Relaxed structures: Fm-3m Cu(100) on Cmcm CrB(010)

5 cells of Cu(100) on 4 of CrB(010), with [031] along [001]; the film is strained by +2.9% and +2.7% in the plane and −4.2% along its normal. The learned potential PET-MAD placed the film on the substrate, for up to three pairs of terminations. DFT then relaxed up to 6 Å on each side of the interface, with the rest of the substrate held and the rest of the film rigid, and the same atoms of each slab alone.

The interface (B24Cr24Cu35), relaxed in r2SCAN+rVV10:
83
Lattice="5.7972 0 0 0 5.8094 0 0 0 35.84" pbc="T T F"
B 2.176 0 6.838
B 5.075 0 6.838
B 2.176 2.905 6.838
B 5.075 2.905 6.838
Cr 0.727 1.452 7.19
Cr 3.625 1.452 7.19
Cr 0.727 4.357 7.19
Cr 3.625 4.357 7.19
Cr 2.174 2.903 8.915
Cr 5.073 2.903 8.915
Cr 2.174 5.808 8.915
Cr 5.073 5.808 8.915
B 0.724 1.451 9.466
B 3.623 1.451 9.466
B 0.724 4.356 9.466
B 3.623 4.356 9.466
B 2.173 1.452 10.524
B 5.072 1.452 10.524
B 2.173 4.357 10.524
B 5.072 4.357 10.524
Cr 0.725 0 11.142
Cr 3.623 0 11.142
Cr 0.725 2.905 11.142
Cr 3.623 2.905 11.142
Cr 2.162 1.452 12.758
Cr 5.084 1.452 12.758
Cr 2.162 4.356 12.772
Cr 5.085 4.358 12.772
B 0.724 2.911 13.406
B 3.623 2.913 13.376
B 0.725 5.802 13.406
B 3.623 5.801 13.376
B 2.173 2.905 14.412
B 5.071 2.908 14.412
B 2.175 5.806 14.412
B 5.073 5.808 14.413
Cr 3.623 1.452 14.95
Cr 0.724 1.452 15.026
Cr 3.623 4.357 15.022
Cr 0.724 4.357 15.102
Cr 5.089 0.031 16.665
Cr 2.157 2.872 16.665
Cr 5.041 2.921 16.662
Cr 2.205 5.792 16.662
B 3.623 1.452 16.953
B 0.724 1.452 17.165
B 3.623 4.356 17.159
B 0.724 4.356 17.443
Cu 1.103 0.279 18.88
Cu 3.624 1.449 18.909
Cu 0.344 2.622 18.881
Cu 2.447 3.982 18.876
Cu 4.798 4.728 18.875
Cu 5.331 0.861 20.628
Cu 1.916 2.038 20.627
Cu 4.207 3.162 20.626
Cu 3.038 5.547 20.627
Cu 0.724 4.355 20.666
Cu 1.298 0.299 22.323
Cu 3.623 1.45 22.34
Cu 0.151 2.6 22.323
Cu 2.474 3.781 22.324
Cu 4.771 4.928 22.324
Cu 5.362 0.869 24.023
Cu 1.884 2.031 24.023
Cu 4.203 3.193 24.023
Cu 0.724 4.355 24.023
Cu 3.043 5.516 24.023
Cu 1.303 0.288 25.699
Cu 3.622 1.45 25.699
Cu 0.144 2.612 25.699
Cu 2.463 3.774 25.699
Cu 4.782 4.936 25.699
Cu 5.36 0.868 27.411
Cu 1.882 2.03 27.411
Cu 4.2 3.192 27.411
Cu 0.722 4.354 27.411
Cu 3.041 5.516 27.411
Cu 1.301 0.288 29.056
Cu 3.62 1.45 29.056
Cu 0.141 2.611 29.056
Cu 2.46 3.773 29.056
Cu 4.779 4.935 29.056

The strained slab of Fm-3m Cu(100) alone (Cu35), relaxed in r2SCAN+rVV10:
35
Lattice="5.7972 0 0 0 5.8094 0 0 0 24" pbc="T T F"
Cu 1.303 0.286 6.939
Cu 3.622 1.448 6.938
Cu 0.144 2.61 6.939
Cu 2.462 3.772 6.938
Cu 4.782 4.934 6.938
Cu 5.362 0.867 8.589
Cu 1.884 2.029 8.589
Cu 4.202 3.191 8.589
Cu 0.723 4.353 8.589
Cu 3.043 5.514 8.589
Cu 1.304 0.286 10.297
Cu 3.623 1.448 10.297
Cu 0.144 2.61 10.297
Cu 2.463 3.772 10.298
Cu 4.782 4.933 10.297
Cu 5.362 0.867 12
Cu 1.884 2.029 12
Cu 4.203 3.191 12
Cu 0.724 4.352 12
Cu 3.043 5.514 12
Cu 1.303 0.286 13.677
Cu 3.622 1.448 13.677
Cu 0.144 2.61 13.677
Cu 2.463 3.772 13.677
Cu 4.782 4.934 13.677
Cu 5.36 0.866 15.389
Cu 1.882 2.028 15.389
Cu 4.2 3.19 15.389
Cu 0.722 4.352 15.389
Cu 3.041 5.514 15.389
Cu 1.301 0.285 17.034
Cu 3.62 1.447 17.034
Cu 0.141 2.609 17.034
Cu 2.46 3.771 17.034
Cu 4.779 4.933 17.034

The interface (B24Cr24Cu35), relaxed in r2SCAN+rVV10:
83
Lattice="5.7972 0 0 0 5.8094 0 0 0 35.84" pbc="T T F"
Cr 2.173 2.903 6.975
Cr 5.072 2.903 6.975
Cr 2.173 5.808 6.975
Cr 5.072 5.808 6.975
B 0.725 1.45 7.405
B 3.624 1.45 7.405
B 0.725 4.355 7.405
B 3.624 4.355 7.405
B 2.174 1.452 8.491
B 5.072 1.452 8.491
B 2.174 4.357 8.491
B 5.072 4.357 8.491
Cr 0.726 0.002 9.137
Cr 3.624 0.002 9.137
Cr 0.726 2.907 9.137
Cr 3.624 2.907 9.137
Cr 2.175 1.453 10.74
Cr 5.074 1.453 10.74
Cr 2.175 4.357 10.74
Cr 5.074 4.357 10.74
B 0.725 0 11.363
B 3.623 0 11.363
B 0.725 2.905 11.363
B 3.623 2.905 11.363
B 2.174 0 12.38
B 5.073 0 12.38
B 2.174 2.905 12.38
B 5.073 2.905 12.38
Cr 0.724 1.453 13.007
Cr 3.623 1.452 13.005
Cr 0.726 4.357 13.007
Cr 3.624 4.357 13.005
Cr 2.17 0.002 14.62
Cr 5.076 0 14.62
Cr 2.171 2.905 14.618
Cr 5.074 2.906 14.619
B 3.623 1.445 15.265
B 0.724 1.452 15.279
B 0.725 4.359 15.279
B 3.623 4.366 15.264
B 2.171 1.448 16.295
B 5.072 1.445 16.295
B 2.173 4.367 16.295
B 5.075 4.362 16.294
Cr 0.724 0.001 16.847
Cr 3.623 0 16.834
Cr 0.726 2.905 16.83
Cr 3.621 2.906 16.795
Cu 2.441 1.48 18.495
Cu 5.045 1.721 18.489
Cu 2.193 4.1 18.493
Cu 4.816 4.327 18.487
Cu 0.719 0.011 19.238
Cu 3.616 2.92 20.266
Cu 4.661 0.59 20.549
Cu 1.266 1.893 20.527
Cu 2.577 5.262 20.54
Cu 0.139 3.984 20.56
Cu 0.719 0.03 22.142
Cu 3.004 1.234 22.2
Cu 5.304 2.325 22.209
Cu 1.919 3.531 22.203
Cu 4.211 4.629 22.213
Cu 4.77 0.606 23.902
Cu 1.292 1.768 23.902
Cu 3.611 2.93 23.902
Cu 0.133 4.092 23.902
Cu 2.451 5.254 23.902
Cu 0.712 0.026 25.579
Cu 3.03 1.188 25.579
Cu 5.349 2.35 25.579
Cu 1.871 3.511 25.579
Cu 4.19 4.673 25.579
Cu 4.768 0.606 27.291
Cu 1.29 1.768 27.291
Cu 3.609 2.929 27.291
Cu 0.131 4.091 27.291
Cu 2.449 5.253 27.291
Cu 0.709 0.025 28.936
Cu 3.028 1.187 28.936
Cu 5.347 2.349 28.936
Cu 1.869 3.511 28.936
Cu 4.188 4.673 28.936
